Relaxed structures: amorphous Zn58Ge19In13Ga10 oxide

A learned potential made each cell by melting and quenching, and DFT then relaxed it at 0 K.

A cell of the glass, with its volume free (Ga4Ge8In6O56Zn25), relaxed in r2SCAN+rVV10:
99
Lattice="10.5968 0 0 0 10.5968 0 0 0 10.5968" pbc="T T T"
O 6.93 1.981 0.09
O 8.112 7.548 0.354
Ga 5.379 1.064 0.696
In 6.62 5.929 0.82
Zn 4.998 8.673 0.826
In 0.884 4.009 0.946
O 5.005 4.52 0.861
O 0.571 8.464 0.981
In 8.576 2.806 1.143
O 2.216 5.549 1.352
Ge 1.762 9.758 1.417
O 3.813 1.475 1.536
Zn 8.003 10.134 1.537
Zn 9.514 7.745 1.722
O 3.275 8.85 1.688
O 6.031 10.284 1.756
O 7.923 4.613 1.933
O 5.704 7.281 1.998
O 8.667 1.157 2.43
Zn 3.698 4.881 2.398
O 10.212 3.468 2.494
O 1.245 0.113 2.768
O 8.171 8.715 2.944
O 10.081 6.336 2.96
Ge 3.887 1.971 3.198
O 2.765 3.291 3.217
O 5.581 2.632 3.407
Ge 9.048 4.805 3.42
Zn 3.556 7.625 3.375
Zn 10.395 1.289 3.494
Ga 6.743 7.531 3.554
Zn 5.359 10.188 3.635
Zn 7.347 1.762 3.741
O 1.635 7.913 3.813
O 4.536 5.736 3.942
O 7.578 5.928 4.065
O 3.848 0.596 4.286
In 6.133 4.449 4.325
O 5.185 8.385 4.276
O 8.161 3.394 4.444
Ge 0.636 6.503 4.376
Zn 1.152 9.637 4.537
O 1.988 5.468 4.649
Ga 8.409 9.551 4.654
O 6.962 0.172 4.76
Zn 1.629 3.625 4.823
O 9.94 10.381 4.785
O 10.083 4.866 4.921
O 0.734 1.992 5.088
O 7.61 8.135 5.511
Zn 3.704 5.819 5.776
O 0.008 7.31 5.947
Ga 9.109 3.61 6.2
Zn 5.786 8.249 6.182
O 1.702 10.308 6.232
Zn 3.54 0.158 6.308
O 3.24 3.882 6.309
O 6.032 3.954 6.313
Zn 6.88 0.956 6.532
Zn 8.712 6.92 6.518
O 2.763 7.303 6.671
Ge 0.833 1.241 6.766
O 4.997 1.428 6.828
Ge 4.659 3.128 7.042
O 5.342 6.522 6.986
O 8.074 2.293 7.137
O 0.03 3.029 7.245
O 4.556 9.306 7.193
O 8.646 5.122 7.297
Ge 1.186 7.037 7.304
O 2.29 1.726 7.75
Zn 6.649 5.307 7.7
O 10.318 0.383 7.904
Zn 1.933 3.692 7.88
O 1.071 5.435 7.997
Zn 4.098 7.586 8.162
O 7.314 10.351 8.177
O 8.433 7.724 8.333
Zn 5.344 10.34 8.556
O 4.662 3.797 8.668
Zn 10.095 4.288 8.732
O 0.82 8.003 8.734
In 8.706 1.292 8.868
Zn 0.473 9.812 9.191
Ge 7.703 8.905 9.42
O 7.187 5.077 9.599
Zn 8.85 6.291 9.587
O 4.533 0.938 9.699
Zn 2.702 1.546 9.747
O 3.475 6.796 9.762
O 5.945 8.724 9.75
O 9.7 2.781 10.026
O 2.15 3.441 9.988
Zn 6.006 3.492 9.977
Zn 3.585 4.87 10.107
O 8.766 10.093 10.311
O 10.416 5.536 10.419
O 1.676 0.03 10.468
In 1.517 6.921 10.484

A cell of the glass, with its volume free (Ga5Ge8In5O56Zn25), relaxed in r2SCAN+rVV10:
99
Lattice="10.7244 0 0 0 10.7244 0 0 0 10.7244" pbc="T T T"
Ge 0.421 6.534 0.067
O 9.78 7.59 0.112
Ga 8.713 2.801 0.272
O 6.09 10.046 0.307
Zn 4.775 0.904 0.382
O 5.736 4.84 0.364
Zn 2.484 9.1 0.48
O 10.473 2.358 0.58
O 2.538 2.966 0.575
Ga 7.418 5.489 0.608
O 4.211 7.861 0.758
Ge 7.844 10.478 0.833
O 7.526 1.534 0.962
Ge 0.262 0.77 1.158
Zn 3.272 6.249 1.227
O 8.574 4.269 1.369
O 7.136 7.152 1.393
O 1.344 6.202 1.577
Zn 5.795 8.608 1.69
O 9.58 10.617 1.712
O 4.808 1.198 2.246
In 1.763 3.519 2.364
O 2.598 9.629 2.425
O 3.572 4.789 2.459
O 7.39 9.937 2.512
O 1.115 1.33 2.656
Zn 3.071 0.857 2.889
O 9.975 7.813 2.928
In 6.775 1.409 3.007
Zn 8.204 7.118 2.966
Ga 9.102 3.997 3.159
O 0.197 4.367 3.357
Zn 9.371 9.542 3.415
O 6.201 3.356 3.503
Ge 4.542 3.867 3.6
In 0.602 6.489 3.562
O 5.083 8.744 3.604
O 8.762 2.264 3.697
Ge 3.275 8.812 3.796
O 8.282 5.43 3.927
O 3.211 2.702 3.97
O 2.594 7.233 4.186
Zn 10.378 1.424 4.295
O 7.811 8.366 4.642
Ge 6.345 9.324 4.808
O 6.551 0.357 4.851
O 4.882 5.019 4.923
O 10.284 10.258 4.964
Zn 6.952 4.781 5.073
O 3.014 9.925 5.134
O 10.473 6.498 5.506
Zn 3.365 6.09 5.564
O 0.911 1.781 5.741
O 1.94 4.724 5.76
Zn 2.492 2.814 5.871
Zn 1.352 10.587 5.882
Zn 8.749 7.25 6.008
Zn 7.211 1.581 6.242
O 5.599 8.816 6.298
O 6.93 3.478 6.608
Ge 0.556 5.392 6.605
O 7.366 6.074 6.71
Zn 9.632 10.042 6.839
O 4.097 2.857 6.944
Zn 5.175 4.389 6.924
Zn 3.89 9.523 6.875
O 8.92 1.069 7.118
O 10.141 4.183 7.178
O 4.272 6.042 7.318
Zn 5.903 7.209 7.339
Zn 10.537 2.181 7.385
O 3.312 0.49 7.626
O 1.322 6.581 7.665
O 9.322 8.301 7.655
O 0.881 10.051 7.745
O 6.139 0.766 7.767
In 8.208 4.505 8.02
Ge 4.616 1.597 8.057
O 3.565 8.394 8.348
Zn 0.516 8.278 8.395
Ga 2.922 6.701 8.637
O 1.218 2.052 8.691
Zn 7.825 0.922 8.805
Ga 1.932 0.359 9.035
O 8.32 2.784 9.239
O 6.199 7.839 9.165
In 8.275 7.957 9.497
O 7.988 5.808 9.589
Zn 4.844 9.198 9.646
O 4.827 2.252 9.662
O 0.214 5.042 9.945
O 8.469 10.138 9.913
Zn 1.115 3.393 10.027
O 3.451 5.58 9.991
O 1.598 7.682 10.001
Zn 5.254 6.513 10.235
O 3.458 10.509 10.157
Zn 4.162 3.803 10.635
O 1.011 10.515 10.676

A cell of the glass, with its volume free (Ga4Ge8In6O56Zn25), relaxed in r2SCAN+rVV10:
99
Lattice="10.674 0 0 0 10.674 0 0 0 10.674" pbc="T T T"
O 1.749 1.299 0.022
Zn 4.165 7.457 0.05
O 10.214 8.196 0.228
O 5.883 0.488 0.267
O 8.672 10.569 0.427
O 7.9 5.573 0.521
O 2.544 8.697 0.599
In 2.731 3.955 0.818
Zn 6.934 9.412 0.802
O 7.138 2.717 0.93
O 0.766 5.697 0.946
Zn 10.594 1.809 0.952
O 4.645 3.478 1.227
O 3.429 6.004 1.238
Zn 8.917 7.077 1.198
O 5.253 8.515 1.286
Zn 2.292 10.575 1.325
O 9.813 3.491 1.599
Zn 9.931 9.574 1.706
Zn 5.47 1.724 1.787
In 1.92 7.268 2.139
O 0.543 0.35 2.212
In 7.809 4.265 2.234
O 8.19 8.667 2.334
O 1.67 3.552 2.528
Zn 4.738 5.328 2.46
O 3.832 0.111 2.574
Ge 0.168 4.634 2.556
O 9.419 5.796 2.749
Ge 4.593 9.164 2.757
O 0.421 8.449 3.031
O 6.454 5.527 3.139
O 8.021 0.512 3.391
O 3.422 8.063 3.448
O 1.166 5.892 3.653
O 5.457 2.103 3.759
O 5.979 9.165 3.87
Ge 7.79 9.511 3.887
Zn 0.791 10.21 3.922
O 7.968 3.283 4.176
O 3.861 5.156 4.251
O 10.627 3.79 4.419
In 10.13 7.107 4.381
Zn 3.87 1.096 4.499
Ga 7.103 1.633 4.52
In 2.062 4.134 4.699
Zn 6.696 6.043 4.961
Zn 3.823 6.948 4.991
O 8.98 8.759 4.969
Zn 4.917 3.634 5.072
Ge 9.114 4.049 5.252
O 8.64 5.78 5.321
O 3.234 2.624 5.524
O 3.967 10.174 5.481
O 0.995 9.963 5.721
O 7.07 10.317 5.677
O 5.553 7.431 5.861
Ga 5.497 9.318 5.94
O 6.735 1.972 6.33
O 5.865 4.747 6.304
O 0.041 6.924 6.543
Zn 9.984 9.838 6.516
O 9.314 1.101 6.598
O 2.855 7.626 6.593
Zn 2.594 9.664 6.71
O 2.071 4.865 6.805
O 9.045 3.829 6.992
Ge 7.709 0.576 7.137
Ge 1.634 6.533 7.157
Zn 6.919 3.549 7.426
Zn 9.151 5.983 7.388
Zn 5.402 6.255 7.474
Zn 2.803 3.251 7.833
O 5.564 9.607 7.821
O 8.518 9.672 7.841
O 1.247 2.011 7.913
Zn 10.009 2.349 7.942
O 7.439 6.633 7.92
Zn 7.02 8.491 8.275
O 3.027 10.501 8.501
O 7.085 1.218 8.706
O 4.339 2.588 8.861
O 0.43 10.036 8.895
In 4.972 0.581 8.986
Ge 1.581 0.707 9.023
O 1.558 6.827 8.961
O 9.905 5.282 9.128
O 6.96 4.265 9.182
O 5.088 6.451 9.378
O 1.904 4.152 9.638
Zn 9.228 9.368 9.639
Ga 6.95 6.233 9.735
O 9.458 2.237 9.864
Ge 0.77 5.468 9.862
Zn 1.194 8.563 9.922
Zn 5.528 3.486 10.162
Zn 8.738 4.03 10.155
O 7.475 8.079 10.152
Ga 7.782 1.364 10.474

A cell of the glass, with its volume free (Ga4Ge9In6O58Zn25), relaxed in r2SCAN+rVV10:
102
Lattice="10.8467 0 0 0 10.8467 0 0 0 10.8467" pbc="T T T"
O 9.039 7.181 0.047
In 7.976 5.445 0.12
In 3.394 2.202 0.377
O 1.812 3.852 0.532
O 10.407 1.796 0.606
O 0.551 9.316 0.851
O 8.524 10.546 0.85
Zn 8.499 1.718 1.054
O 6.267 5.154 1.203
Ga 5.984 3.348 1.379
O 5.822 10.182 1.38
O 2.08 1.036 1.465
Zn 10.629 7.689 1.589
In 4.757 6.419 1.877
O 6.808 7.803 1.94
Ge 0.65 1.874 2.003
Ge 1.499 4.816 1.973
Ge 7.566 9.573 1.962
O 4.361 3.004 2.209
O 7.216 2.353 2.253
O 0.112 5.845 2.274
Zn 1.359 10.084 2.395
O 9.031 8.488 2.723
O 2.867 5.533 2.8
O 1 3.334 2.99
O 10.827 0.692 3.118
O 4.309 7.984 3.081
Ge 7.894 7.208 3.249
O 8.421 5.54 3.292
In 4.795 9.99 3.413
O 7.084 10.385 3.499
O 0.687 8.326 3.583
Zn 6.402 1.545 3.724
O 2.719 10.008 3.741
Zn 4.019 4.055 3.832
Zn 2.519 7.782 3.843
O 5.398 5.467 3.969
Zn 10.265 5.578 4.134
O 4.784 0.977 4.545
Zn 7.089 4.722 4.578
O 7.227 7.619 4.813
Zn 10.236 0.839 4.896
Zn 5.248 7.251 4.964
Ge 10.591 8.638 5.038
O 6.962 2.835 5.119
Zn 1.38 3.173 5.111
Zn 7.455 9.546 5.312
O 9.43 9.922 5.273
O 9.913 7.105 5.449
Zn 2.285 10.841 5.363
O 0.295 4.641 5.482
O 3.212 7.21 5.52
O 5.387 9.358 5.518
O 3.219 3.79 5.633
O 1.143 1.416 5.865
O 9.47 1.977 6.217
Ga 5.123 0.26 6.251
O 0.966 9.212 6.264
Ge 7.768 2.051 6.446
O 7.603 5.331 6.356
O 7.154 0.372 6.577
In 3.416 5.626 6.787
Zn 8.495 6.999 6.767
Zn 3.807 8.558 6.887
O 3.398 10.444 6.925
Zn 3.672 2.891 7.344
Zn 0.07 4.94 7.312
O 5.04 7.076 7.305
Zn 0.119 1.491 7.617
O 4.947 1.521 7.585
Ga 6.675 4.68 7.72
O 7.655 8.462 7.796
O 4.851 4.407 7.927
O 7.453 2.932 8.001
Ge 1.086 9.225 8.038
O 1.951 5.369 8.22
O 9.665 6.086 8.278
Zn 8.001 10.305 8.307
O 10.784 3.279 8.446
O 2.466 8.266 8.45
Zn 3.121 0.545 8.628
Ga 6.232 7.592 8.607
O 1.142 0.02 8.692
O 9.379 0.721 8.907
O 10.433 8.733 8.901
Zn 6.042 1.92 9.11
O 2.778 2.458 9.108
O 6.746 5.831 9.234
Zn 9.172 2.729 9.295
Zn 1.475 3.884 9.462
O 6.659 0.156 9.578
Ge 10.246 7.072 9.591
Zn 2.498 6.779 9.706
Zn 4.879 4.892 9.872
O 5.395 8.482 9.957
O 3.963 0.217 10.359
O 5.28 3.015 10.501
O 0.769 6.587 10.527
Ge 5.437 10.131 10.496
In 10.404 10.613 10.486
O 8.192 3.426 10.748
O 3.861 6.117 10.84

A cell of the glass, with its volume free (Ga5Ge8In5O56Zn25), relaxed in r2SCAN+rVV10:
99
Lattice="10.7003 0 0 0 10.7003 0 0 0 10.7003" pbc="T T T"
O 3.556 1.261 0.2
Ge 2.878 7.889 0.324
In 6.478 4.517 0.51
Zn 0.83 5.677 0.451
O 7.145 6.484 0.464
O 9.011 8.569 0.605
O 6.024 1.461 0.808
Ge 8.822 6.841 0.835
O 3.853 6.567 0.91
O 1.219 7.645 1.027
O 0.465 10.579 0.962
Ge 8.729 2.455 1.172
O 3.575 9.202 1.266
Zn 1.327 3.061 1.414
O 4.589 4.167 1.434
In 2.358 0.132 1.668
Zn 6.686 0.008 1.801
Zn 4.485 2.257 1.799
O 6.423 8.883 1.792
Zn 9.459 10.087 1.809
O 10.15 3.035 2.06
O 7.532 3.612 2.129
O 1.477 4.913 2.167
O 8.389 0.982 2.273
O 9.624 6.232 2.281
O 2.581 2.081 2.547
Zn 4.822 8.465 2.716
In 3.44 5.272 2.828
Zn 0.319 7.591 2.82
Zn 10.364 4.622 3.267
O 9.765 9.011 3.4
O 5.559 2.391 3.59
O 1.939 10.269 3.696
Ge 6.904 3.537 3.785
O 4.151 6.994 3.826
Zn 8.952 1.357 4.094
O 4.959 9.944 4.108
Zn 1.762 1.651 4.219
O 6.585 5.158 4.346
O 1.104 7.242 4.535
O 3.415 4.071 4.593
O 7.464 0.38 4.817
O 8.323 3.167 4.78
Ga 8.867 8.153 4.838
Zn 0.308 10.066 4.776
O 10.683 1.442 4.917
O 9.34 6.375 5.016
O 6.979 8.113 4.988
Ga 4.441 2.604 5.065
Zn 3.29 10.018 5.141
O 0.265 4.416 5.192
Zn 5.56 6.593 5.208
Ge 6.355 9.776 5.166
Zn 2.898 7.48 5.275
O 3.183 1.358 5.614
Zn 8.039 5.105 5.753
Ge 0.377 6.127 5.809
O 9.647 9.341 5.995
O 5.725 2.846 6.325
Zn 3.199 4.666 6.422
In 10.279 2.734 6.534
O 4.066 8.571 6.487
O 1.718 10.02 6.48
Zn 7.009 1.397 6.553
O 2.1 6.21 6.592
O 4.788 5.838 6.83
O 6.215 10.238 6.861
O 10.45 6.871 7.331
Ga 2.512 0.813 7.357
O 8.569 2.014 7.513
In 0.318 8.834 7.461
O 7.847 5.262 7.615
O 1.039 1.783 7.878
O 3.082 3.358 7.892
Zn 3.56 7.096 7.917
O 0.088 4.148 8.005
Ga 5.037 9.417 8.05
Zn 5.096 3.388 8.055
Zn 6.251 6.086 8.19
O 3.916 0.265 8.409
Zn 9.507 5.563 8.508
Ge 1.517 3.45 8.84
O 6.087 1.916 8.944
O 5.42 7.696 8.862
O 10.662 9.888 9.079
Ga 7.938 2.149 9.213
O 2.554 8.016 9.324
O 5.395 4.721 9.436
O 2.007 4.947 9.793
O 5.824 9.997 9.76
Zn 0.154 0.904 9.856
Ge 5.041 0.849 10.009
O 1.038 2.559 10.31
O 9.878 6.155 10.28
O 8.185 3.57 10.436
Zn 3.77 4.991 10.405
O 8.96 1.235 10.487
Zn 0.136 8.83 10.581
Zn 6.167 8.258 10.666

A cell of the glass, with its volume free (Ga4Ge8In6O56Zn25), relaxed in r2SCAN+rVV10:
99
Lattice="10.7049 0 0 0 10.7049 0 0 0 10.7049" pbc="T T T"
In 0.757 8.686 0.257
In 0.521 1.298 0.506
O 7.54 9.012 0.702
O 9.326 2.093 0.765
Zn 6.465 7.261 0.806
O 4.624 7.537 0.87
Ga 7.528 2.101 1.144
O 6.165 0.839 1.344
O 0.824 3.462 1.269
O 2.343 5.763 1.274
O 7.574 5.82 1.308
Zn 3.32 10.167 1.533
O 10.242 10.151 1.489
O 3.706 3.236 1.943
O 1.986 0.867 1.959
O 1.969 8.748 1.966
Ge 8.716 9.271 1.976
Ge 2.284 4.186 2.068
Zn 3.246 7.218 2.229
O 9.504 7.758 2.315
O 7.803 2.947 2.712
Zn 9.861 3.087 2.71
Zn 3.655 1.71 3.101
In 8.36 6.172 3.157
O 7.879 10.19 3.222
In 0.876 10.323 3.226
O 4.236 10.427 3.176
Zn 6.084 0.232 3.314
O 1.883 4.503 3.765
O 9.617 4.684 3.764
O 6.352 5.164 3.77
O 0.033 1.655 3.855
Ge 6.677 3.465 3.954
O 3.874 7.06 4.047
O 5.517 2.136 4.071
Zn 4.12 8.942 4.448
Zn 1.345 2.896 4.691
O 8.059 7.508 4.763
O 10.208 9.648 4.82
Zn 2.353 6.064 4.869
O 0.509 6.866 4.932
O 2.077 9.367 4.94
O 2.873 1.73 4.951
Zn 5.093 5.825 5.105
Zn 7.813 9.505 5.08
O 5.738 9.579 5.317
Zn 9.938 0.906 5.439
O 7.465 3.422 5.534
Zn 10.204 5.21 5.476
Ge 0.605 8.469 5.567
O 8.12 0.617 5.831
Zn 4.4 2.558 5.895
O 4.075 4.43 6.019
Zn 2.465 0.279 6.082
O 0.419 3.665 6.31
Ge 7.82 7.117 6.444
Ge 7.368 2.006 6.578
O 6.179 6.533 6.596
O 2.648 6.525 6.736
O 0.674 0.942 6.9
O 5.716 1.566 7.026
O 9.135 6.021 6.985
O 7.884 8.722 7.178
O 0.633 8.532 7.344
In 5.512 9.923 7.302
Ga 2.994 4.851 7.543
Ge 0.933 2.601 7.622
O 3.358 10.164 7.562
O 8.616 2.537 7.698
Zn 2.737 8.147 7.733
O 2.661 2.873 7.75
Zn 8.399 4.424 8.133
Zn 0.211 10.228 8.276
O 6.559 4.557 8.399
Ga 5.756 6.256 8.439
Zn 10.674 6.507 8.436
O 4.797 8.03 8.378
O 1.455 5.219 8.821
O 4.192 5.251 9.009
Zn 3.031 0.626 9.149
Zn 5.341 3.381 9.118
O 6.422 10.372 9.113
O 0.255 2.437 9.244
In 8.1 8.976 9.322
O 9.365 10.582 9.267
Zn 8.83 1.691 9.408
O 9.58 5.024 9.504
O 7.086 7.09 9.518
O 4.399 1.859 9.707
O 2.402 7.904 9.764
O 9.974 7.749 9.86
O 1.388 10.579 9.9
O 6.949 2.184 10.078
Zn 2.773 5.959 10.128
Ga 4.192 8.45 10.064
Zn 0.41 4.192 10.202
Ge 5.678 0.76 10.318
Zn 8.708 6.275 10.587
O 4.233 10.222 10.565
